Relaxed point defects in ZnHfN2 (P3m1)

Each is one defect in a periodic cell, named by the atoms that it adds and removes. Nearby atoms may have rearranged, and its site needn't be the most stable one. Unless it was free, the lattice is the bulk crystal's, which may come from another functional.

One interstitial Se atom (Hf18N36SeZn18, charge -2), loosely relaxed in r2SCAN:
73
Lattice="9.7379 0 0 4.869 8.4333 0 0 0 10.5617" pbc="T T T"
Zn 4.829 2.73 0.03
Zn 9.863 5.599 0.02
Zn 6.557 5.695 0.021
Zn 11.458 8.345 0.018
Zn 3.268 5.616 0.065
Se 1.948 0.782 0.664
N 5.011 0.888 1.079
N 3.325 3.746 1.105
N 6.529 3.743 1.051
N 4.933 6.524 1.106
N 8.228 6.488 1.081
N 11.432 6.532 1.119
N 7.974 0.686 1.272
N 9.892 4.005 1.263
Hf 9.645 1.92 1.988
Hf 4.92 4.655 2.349
Hf 6.549 1.788 2.411
Hf 8.216 4.669 2.418
Hf 9.797 7.458 2.433
Hf 3.327 1.897 2.574
Hf 11.405 4.645 2.553
Hf 6.514 7.412 2.554
Hf 13.037 7.478 2.556
N 8.199 2.768 3.31
N 0.083 0.039 3.359
N 1.644 2.738 3.378
N 4.964 2.802 3.395
N 3.363 5.561 3.429
N 6.553 5.563 3.389
N 8.174 8.407 3.408
N 9.789 5.641 3.459
N 11.373 8.391 3.465
Zn 9.783 0.143 5.317
Zn 8.262 2.729 5.283
Zn 11.255 2.707 5.326
Zn 4.903 2.862 5.309
Zn 3.339 5.573 5.336
Zn 6.473 5.588 5.304
Zn 9.774 5.617 5.35
Zn 8.167 8.409 5.328
Zn 11.387 8.416 5.353
N 4.903 0.931 6.304
N 3.299 3.739 6.332
N 6.498 3.763 6.284
N 4.911 6.549 6.318
N 11.412 6.538 6.323
N 8.161 6.554 6.298
N 1.69 0.912 6.367
N 8.14 0.926 6.358
N 9.771 3.751 6.354
Hf 3.266 1.848 7.616
Hf 6.495 1.848 7.576
Hf 8.123 4.682 7.575
Hf 11.394 4.659 7.61
Hf 6.512 7.479 7.615
Hf 9.786 7.457 7.648
Hf 13.02 7.465 7.602
Hf 4.894 4.657 7.744
Hf 9.714 1.877 8.308
N 7.923 2.923 8.527
N 4.893 2.783 8.649
N 1.795 2.881 8.614
N 6.534 5.624 8.64
N 9.773 5.599 8.636
N 4.894 8.243 8.611
N 8.194 8.388 8.571
N 11.405 8.421 8.633
N 3.277 5.61 8.664
N 9.533 1.974 10.351
Zn 7.867 2.947 10.448
Zn 8.704 8.115 10.415
Zn 11.314 3.174 10.516
Zn 14.291 8.281 10.517

One interstitial Se atom (Hf18N36SeZn18), loosely relaxed in r2SCAN:
73
Lattice="9.7379 0 0 4.869 8.4333 0 0 0 10.5617" pbc="T T T"
Zn 0.038 0.01 0.006
Zn 4.839 2.848 0.003
Zn 8.149 2.836 0.01
Zn 3.265 5.573 0.003
Zn 11.345 8.421 0.086
N 8.13 0.946 1
N 1.669 0.97 0.986
N 4.858 0.972 1.016
N 6.478 3.769 0.994
N 9.789 3.771 0.988
N 4.881 6.537 0.99
N 11.382 6.533 1.015
N 8.136 6.57 0.959
N 3.259 3.754 1.054
Hf 6.477 1.879 2.307
Hf 9.765 1.882 2.269
Hf 8.113 4.707 2.278
Hf 6.512 7.478 2.279
Hf 9.717 7.479 2.317
Hf 12.989 7.47 2.303
Hf 3.249 1.867 2.373
Hf 4.871 4.684 2.386
Hf 11.362 4.683 2.372
N 8.133 2.874 3.161
N 4.934 8.411 3.162
N 11.325 8.405 3.205
N 4.893 2.809 3.343
N 11.354 2.806 3.327
N 3.257 5.64 3.342
N 6.51 5.632 3.325
N 9.736 5.628 3.325
N 8.12 8.425 3.325
Zn 8.098 3.383 5.076
Zn 5.346 8.137 5.077
Zn 11.024 8.237 5.135
Se 8.29 1.052 5.171
Zn 1.635 2.815 5.261
Zn 4.938 2.77 5.29
Zn 6.513 5.637 5.274
Zn 9.758 5.655 5.27
Zn 12.985 5.694 5.29
Zn 8.15 8.429 5.27
N 1.667 0.921 6.298
N 4.898 0.933 6.331
N 3.251 3.753 6.289
N 6.506 3.767 6.317
N 9.744 3.802 6.298
N 4.887 6.568 6.316
N 8.128 6.57 6.307
N 11.373 6.59 6.329
N 7.942 0.836 6.911
Hf 9.698 1.847 7.591
Hf 3.211 1.862 7.629
Hf 4.838 4.664 7.601
Hf 11.333 4.657 7.63
Hf 8.095 4.676 7.68
Hf 6.479 7.477 7.68
Hf 9.707 7.475 7.67
Hf 6.447 1.852 7.883
Hf 12.945 7.459 7.873
N 3.241 0.004 8.609
N 4.773 2.844 8.642
N 11.324 2.789 8.586
N 3.227 5.521 8.643
N 6.471 5.609 8.604
N 9.739 5.613 8.611
N 8.13 2.859 8.667
N 4.919 8.42 8.662
N 11.277 8.381 8.763
Zn 3.27 0.041 10.527
Zn 1.664 2.832 10.509
Zn 6.469 5.605 10.522
Zn 9.785 5.619 10.528

One interstitial Se atom (Hf18N36SeZn18, charge +2), loosely relaxed in r2SCAN:
73
Lattice="9.7379 0 0 4.869 8.4333 0 0 0 10.5617" pbc="T T T"
Zn 8.394 2.643 0.043
Zn 11.212 2.722 0.024
Zn 9.707 5.604 0.013
Zn 7.966 8.352 0.025
Zn 14.567 8.411 0.049
Zn 6.478 5.927 0.058
N 1.579 0.916 1.125
N 4.8 0.916 1.076
N 8.09 0.915 1.068
N 3.171 3.718 1.096
N 9.745 3.74 1.078
N 6.592 3.819 1.106
N 4.826 6.56 1.072
N 8.109 6.582 1.08
N 11.331 6.552 1.052
Hf 6.468 1.884 2.375
Hf 4.863 4.666 2.381
Hf 8.07 4.665 2.395
Hf 11.308 4.667 2.405
Hf 9.694 7.454 2.403
Hf 12.935 7.475 2.403
Hf 3.165 1.836 2.547
Hf 9.705 1.837 2.475
Hf 6.437 7.491 2.471
N 6.45 0.009 3.332
N 12.964 5.597 3.338
N 4.84 2.799 3.353
N 8.078 2.798 3.361
N 11.307 2.807 3.428
N 6.459 5.604 3.365
N 9.727 5.622 3.37
N 8.081 8.397 3.421
N 14.557 8.411 3.411
Zn 4.797 2.766 5.279
Zn 8.105 2.803 5.273
Zn 6.483 5.613 5.277
Zn 9.718 5.603 5.295
Zn 12.887 5.619 5.26
Zn 11.308 8.343 5.254
Zn 8.073 8.398 5.349
Zn 14.564 8.403 5.338
Zn 11.314 2.787 5.356
N 4.825 0.885 6.306
N 8.09 0.913 6.321
N 3.183 3.738 6.313
N 6.482 3.741 6.268
N 9.687 3.727 6.348
N 4.834 6.548 6.325
N 8.073 6.527 6.349
N 11.326 6.538 6.333
N 1.585 0.914 6.404
Hf 6.443 1.778 7.469
Hf 4.775 4.686 7.473
Hf 8.096 4.674 7.585
Hf 3.18 1.831 7.739
Hf 9.676 1.832 7.687
Hf 11.3 4.654 7.685
Hf 6.431 7.456 7.693
Hf 9.689 7.457 7.683
Hf 12.927 7.457 7.697
N 4.911 2.828 8.43
N 11.281 2.798 8.646
N 3.221 5.576 8.628
N 9.683 5.59 8.639
N 8.066 8.368 8.648
N 11.315 8.429 8.628
N 8.002 2.802 8.68
N 6.429 5.528 8.687
N 14.558 8.404 8.671
Zn 6.329 3.644 9.7
Se 4.221 2.459 10.477
Zn 12.944 5.665 10.559
Zn 11.37 8.394 10.56

One interstitial Se atom (Hf18N36SeZn18, charge +4), loosely relaxed in r2SCAN:
73
Lattice="9.7379 0 0 4.869 8.4333 0 0 0 10.5617" pbc="T T T"
Zn 8.113 2.871 0.001
Zn 4.852 2.96 0.052
Zn 11.376 2.955 0.057
Zn 12.98 5.648 0.058
Se 3.244 0.531 0.185
N 8.112 7.234 0.857
N 8.118 1.003 1.066
N 4.816 1.071 1.144
N 6.51 3.828 1.083
N 9.733 3.831 1.085
N 4.86 6.637 1.089
N 11.377 6.639 1.092
N 1.694 1.071 1.158
N 3.253 3.814 1.158
Hf 6.475 1.92 2.407
Hf 9.73 1.923 2.409
Hf 8.104 4.625 2.428
Hf 12.971 7.551 2.436
Hf 4.846 4.755 2.492
Hf 11.353 4.754 2.49
Hf 6.462 7.559 2.47
Hf 9.738 7.561 2.47
Hf 3.235 2.011 2.683
N 6.539 5.696 3.33
N 9.684 5.7 3.333
N 3.243 0.064 3.414
N 6.487 0.075 3.37
N 9.732 0.077 3.372
N 4.926 2.901 3.449
N 8.109 2.859 3.377
N 12.978 5.698 3.42
N 11.298 2.901 3.451
Zn 6.532 0.026 5.299
Zn 9.695 0.026 5.301
Zn 8.114 2.737 5.315
Zn 3.245 5.617 5.347
Zn 6.494 5.609 5.27
Zn 9.733 5.604 5.273
Zn 8.112 8.428 5.328
Zn 4.901 2.803 5.376
Zn 11.33 2.803 5.379
N 6.494 3.747 6.347
N 9.738 3.745 6.35
N 4.864 6.537 6.33
N 8.115 6.52 6.274
N 11.37 6.538 6.335
N 1.608 0.94 6.353
N 4.886 0.94 6.354
N 8.115 0.932 6.352
N 3.247 3.733 6.407
Hf 8.103 4.6 7.523
Hf 6.437 7.498 7.519
Hf 9.769 7.497 7.515
Hf 3.234 1.844 7.7
Hf 6.484 1.847 7.731
Hf 9.723 1.853 7.732
Hf 4.843 4.655 7.682
Hf 11.358 4.657 7.686
Hf 12.972 7.478 7.681
N 8.11 8.289 8.519
N 8.109 2.818 8.644
N 4.878 8.406 8.646
N 11.342 8.404 8.645
N 1.629 2.798 8.692
N 4.857 2.797 8.689
N 3.241 5.61 8.68
N 6.528 5.624 8.677
N 9.693 5.626 8.679
Zn 8.111 6.515 9.589
Zn 6.008 5.452 10.521
Zn 10.215 5.461 10.524
Zn 14.468 8.403 10.55
Zn 11.485 8.408 10.552

One interstitial Se atom (Hf18N36SeZn18, charge -1, atomic moments summing to 0.8 μB), loosely relaxed in r2SCAN:
73
Lattice="9.7379 0 0 4.869 8.4333 0 0 0 10.5617" pbc="T T T"
Zn 4.843 2.752 0.04
Zn 3.251 5.626 0.045
Zn 9.829 5.63 0.023
Zn 6.543 5.675 0.026
Zn 11.412 8.378 0.022
Se 1.899 0.827 0.63
N 4.96 0.915 1.1
N 3.294 3.77 1.098
N 6.521 3.756 1.064
N 4.901 6.543 1.091
N 8.19 6.523 1.094
N 11.406 6.557 1.111
N 7.936 0.787 1.237
N 9.814 3.986 1.225
Hf 9.647 1.918 2.09
Hf 6.521 1.828 2.429
Hf 4.883 4.68 2.356
Hf 8.178 4.686 2.428
Hf 9.76 7.487 2.45
Hf 11.368 4.674 2.519
Hf 6.489 7.421 2.532
Hf 12.987 7.5 2.508
Hf 3.313 1.919 2.561
N 0.049 0.061 3.333
N 8.18 2.79 3.333
N 1.61 2.759 3.357
N 4.924 2.834 3.407
N 3.312 5.6 3.409
N 6.516 5.588 3.395
N 8.134 8.432 3.408
N 9.763 5.653 3.451
N 11.354 8.415 3.459
Zn 9.794 0.108 5.3
Zn 8.262 2.727 5.298
Zn 11.293 2.707 5.313
Zn 4.936 2.835 5.329
Zn 3.351 5.562 5.32
Zn 6.505 5.562 5.317
Zn 9.783 5.599 5.348
Zn 8.178 8.4 5.335
Zn 11.405 8.408 5.352
N 4.93 0.923 6.319
N 3.32 3.729 6.325
N 6.544 3.73 6.323
N 4.929 6.524 6.307
N 8.177 6.529 6.311
N 11.422 6.528 6.319
N 1.683 0.912 6.378
N 8.172 0.922 6.369
N 9.789 3.722 6.366
Hf 3.295 1.839 7.623
Hf 6.523 1.83 7.621
Hf 11.414 4.65 7.602
Hf 8.149 4.656 7.618
Hf 6.534 7.448 7.615
Hf 13.036 7.444 7.595
Hf 4.91 4.643 7.737
Hf 9.801 7.444 7.652
Hf 9.777 1.835 8.141
N 1.805 2.868 8.602
N 8.024 2.86 8.612
N 6.553 5.6 8.647
N 9.793 5.589 8.642
N 4.912 8.231 8.585
N 8.206 8.379 8.571
N 11.42 8.401 8.64
N 4.918 2.771 8.66
N 3.292 5.594 8.656
N 9.68 1.857 10.335
Zn 8.678 8.132 10.422
Zn 7.95 2.918 10.524
Zn 11.334 3.23 10.499
Zn 14.262 8.235 10.491

One interstitial Se atom (Hf18N36SeZn18, charge +1, atomic moments summing to 0.8 μB), loosely relaxed in r2SCAN:
73
Lattice="9.7379 0 0 4.869 8.4333 0 0 0 10.5617" pbc="T T T"
Zn 8.421 2.673 0.031
Zn 3.217 5.568 0.013
Zn 9.722 5.618 0.041
Zn 14.57 8.432 0.049
Zn 1.676 2.832 0.065
Zn 6.462 5.906 0.075
N 8.075 0.934 1.049
N 1.587 0.936 1.095
N 9.75 3.75 1.079
N 6.566 3.856 1.105
N 4.826 6.598 1.069
N 8.102 6.58 1.088
N 11.331 6.561 1.073
N 4.814 0.803 1.242
N 3.136 3.84 1.168
Hf 4.821 4.648 2.325
Hf 3.2 1.857 2.445
Hf 6.475 1.868 2.384
Hf 9.719 1.866 2.448
Hf 8.054 4.684 2.402
Hf 11.319 4.68 2.438
Hf 12.944 7.473 2.403
Hf 6.443 7.494 2.493
Hf 9.695 7.486 2.456
N 4.85 2.815 3.335
N 3.191 0.001 3.435
N 6.481 0.013 3.371
N 9.692 0.003 3.399
N 8.083 2.801 3.357
N 11.319 2.795 3.416
N 6.445 5.619 3.362
N 9.691 5.618 3.398
N 12.966 5.631 3.365
Zn 4.769 2.774 5.253
Zn 8.108 2.814 5.268
Zn 11.317 2.788 5.339
Zn 6.477 5.603 5.265
Zn 9.7 5.601 5.308
Zn 12.878 5.637 5.27
Zn 11.31 8.347 5.276
Zn 14.545 8.422 5.321
Zn 8.053 8.418 5.351
N 4.812 0.898 6.311
N 8.085 0.922 6.324
N 3.168 3.744 6.303
N 6.477 3.744 6.258
N 8.057 6.524 6.347
N 11.308 6.539 6.344
N 4.816 6.563 6.311
N 1.564 0.929 6.408
N 9.686 3.727 6.365
Hf 6.438 1.796 7.45
Hf 4.748 4.707 7.471
Hf 8.077 4.676 7.598
Hf 3.171 1.829 7.749
Hf 9.677 1.845 7.696
Hf 11.295 4.656 7.69
Hf 6.405 7.454 7.667
Hf 9.671 7.453 7.674
Hf 12.915 7.465 7.698
N 4.881 2.875 8.376
N 9.674 5.592 8.65
N 12.943 5.595 8.629
N 8.03 8.322 8.617
N 11.305 8.431 8.615
N 7.98 2.805 8.678
N 11.292 2.795 8.674
N 6.412 5.537 8.683
N 14.543 8.413 8.666
Zn 6.29 3.631 9.714
Se 4.55 1.995 10.316
Zn 11.452 8.313 10.549
Zn 7.86 8.286 10.557

One interstitial Se atom (Hf18N36SeZn18, charge +3, atomic moments summing to 0.8 μB), loosely relaxed in r2SCAN:
73
Lattice="9.7379 0 0 4.869 8.4333 0 0 0 10.5617" pbc="T T T"
Zn 8.396 2.62 0.037
Zn 11.168 2.706 0.008
Zn 9.718 5.606 0.002
Zn 7.925 8.316 0.007
Zn 14.563 8.407 0.048
Zn 6.463 5.946 0.051
N 4.821 0.984 1.039
N 3.251 3.692 1.044
N 1.587 0.918 1.128
N 8.095 0.91 1.077
N 9.75 3.739 1.069
N 6.552 3.794 1.098
N 11.333 6.547 1.051
N 4.831 6.565 1.082
N 8.114 6.579 1.071
Hf 6.475 1.881 2.391
Hf 4.87 4.665 2.394
Hf 8.059 4.656 2.369
Hf 11.292 4.673 2.401
Hf 9.693 7.441 2.396
Hf 12.931 7.47 2.412
Hf 9.705 1.832 2.48
Hf 6.436 7.494 2.479
Hf 3.172 1.831 2.578
N 6.438 0.005 3.331
N 12.958 5.581 3.331
N 4.846 2.799 3.36
N 8.082 2.807 3.362
N 11.316 2.817 3.419
N 6.471 5.601 3.365
N 9.727 5.62 3.355
N 8.097 8.394 3.418
N 14.557 8.408 3.417
Zn 4.818 2.781 5.279
Zn 8.096 2.806 5.279
Zn 11.304 2.813 5.347
Zn 6.478 5.608 5.281
Zn 9.721 5.611 5.287
Zn 12.892 5.614 5.26
Zn 8.087 8.379 5.346
Zn 11.305 8.352 5.258
Zn 14.565 8.408 5.343
N 4.824 0.912 6.33
N 8.086 0.919 6.333
N 3.201 3.727 6.33
N 6.462 3.734 6.302
N 9.689 3.734 6.346
N 4.833 6.546 6.334
N 8.075 6.528 6.346
N 11.325 6.541 6.33
N 1.587 0.919 6.388
Hf 6.46 1.774 7.489
Hf 4.77 4.707 7.492
Hf 8.104 4.68 7.579
Hf 3.142 1.816 7.657
Hf 9.672 1.841 7.687
Hf 11.308 4.663 7.688
Hf 6.432 7.454 7.692
Hf 9.694 7.463 7.689
Hf 12.926 7.46 7.693
N 4.907 2.834 8.556
N 11.292 2.793 8.637
N 9.689 5.595 8.635
N 12.96 5.586 8.635
N 8.062 8.385 8.637
N 11.317 8.432 8.633
N 8.007 2.807 8.683
N 6.433 5.533 8.689
N 14.561 8.409 8.668
Zn 6.351 3.66 9.715
Se 4.107 2.376 10.454
Zn 12.959 5.677 10.559
Zn 11.398 8.385 10.557
